Relaxed surfaces of SrGeAg2S4 (I-42m)

Miller indices refer to the conventional cell with roughly a = 6.8 Å, c = 7.7 Å. A slab's termination, or an adsorbate's site, needn't be the most stable one. Unless it was free, the lattice is the bulk crystal's, which may come from another functional.

A (100) slab (8 Ag, 4 Ge, 16 S and 4 Sr atoms), relaxed in r2SCAN with the first 12 atoms held:
32
Lattice="6.8468 0 0 0 7.6965 0 0 0 28.2588" pbc="T T F"
Ge 3.423 0 12.418
Ag 0 1.924 12.418
Sr 3.423 3.848 12.418
Ag 0 5.772 12.418
S 2.129 1.252 13.712
S 4.718 6.444 13.712
S 5.552 2.596 14.547
S 1.294 5.101 14.547
Sr 0 0 15.841
Ag 3.423 1.924 15.841
Ge 0 3.848 15.841
Ag 3.423 5.772 15.841
S 5.693 2.368 7.665
S 1.154 5.329 7.665
Ge 0 3.848 8.826
Ag 3.601 2.436 8.978
Ag 3.245 5.26 8.978
Sr 0 0 9.255
S 1.41 2.648 10.154
S 5.436 5.049 10.154
S 4.733 1.265 11.156
S 2.113 6.431 11.156
S 1.31 2.583 17.102
S 5.537 5.113 17.102
S 4.834 1.2 18.104
S 2.013 6.496 18.104
Sr 3.423 3.848 19.004
Ag 0.178 1.412 19.281
Ag 6.669 6.284 19.281
Ge 3.423 0 19.432
S 2.269 1.481 20.594
S 4.578 6.216 20.594

A (001) slab (6 Ag, 3 Ge, 12 S and 3 Sr atoms), relaxed in r2SCAN with the first 10 atoms held:
24
Lattice="6.8468 0 0 0 6.8468 0 0 0 26.9447" pbc="T T F"
Ag 3.423 0 11.548
Ag 0 3.423 11.548
S 2.129 2.129 12.22
S 4.718 4.718 12.22
Sr 0 0 13.472
Ge 3.423 3.423 13.472
S 4.718 2.129 14.725
S 2.129 4.718 14.725
Ag 3.423 0 15.396
Ag 0 3.423 15.396
S 1.3 1.427 8.339
S 5.547 5.42 8.339
Ag 0 3.423 8.44
Ge 0 0 9.462
Sr 3.423 3.423 9.797
S 5.534 1.261 10.797
S 1.313 5.586 10.797
S 1.313 1.261 16.148
S 5.534 5.586 16.148
Sr 3.423 3.423 17.148
Ge 0 0 17.483
Ag 0 3.423 18.504
S 5.547 1.427 18.605
S 1.3 5.42 18.605

A (101) slab (12 Ag, 6 Ge, 24 S and 6 Sr atoms), relaxed in r2SCAN with the first 22 atoms held:
48
Lattice="6.8468 0 0 0 10.3012 0 0 0 30.7466" pbc="T T F"
S 5.552 2.951 12.057
S 2.129 8.101 12.057
Sr 3.423 0.6 12.816
Sr 0 5.75 12.816
S 2.129 3.4 13.574
S 5.552 8.55 13.574
Ag 0 2.037 14.094
Ag 3.423 7.188 14.094
S 1.294 0.12 15.239
S 4.718 5.271 15.239
Ge 3.423 3.475 15.373
Ge 0 8.626 15.373
S 4.718 1.679 15.508
S 1.294 6.83 15.508
Ag 0 4.913 16.652
Ag 3.423 10.063 16.652
S 2.129 3.55 17.173
S 5.552 8.701 17.173
Sr 0 1.2 17.931
Sr 3.423 6.35 17.931
S 5.552 3.999 18.689
S 2.129 9.15 18.689
Sr 0.015 10.282 8.327
S 5.73 2.723 8.366
S 2.054 8.145 8.385
Ag 3.612 2.072 9.432
Ag 0.143 6.958 9.366
Ge 0.034 2.976 10.249
S 1.285 4.777 10.223
S 4.788 6.333 10.244
Ge 3.381 8.034 10.179
S 4.683 9.871 10.2
S 1.496 1.264 10.411
Ag 3.499 4.303 11.349
Ag 6.788 9.173 11.421
Ag 3.365 2.928 19.325
Ag 0.075 7.798 19.397
S 4.92 0.536 20.335
S 1.26 2.23 20.547
S 1.364 5.767 20.502
S 4.708 7.323 20.523
Ge 3.457 9.125 20.497
Ge 6.804 4.066 20.568
Ag 0.189 10.029 21.315
Ag 3.566 5.142 21.381
Sr 3.439 1.818 22.42
S 5.478 3.955 22.361
S 2.306 9.378 22.38
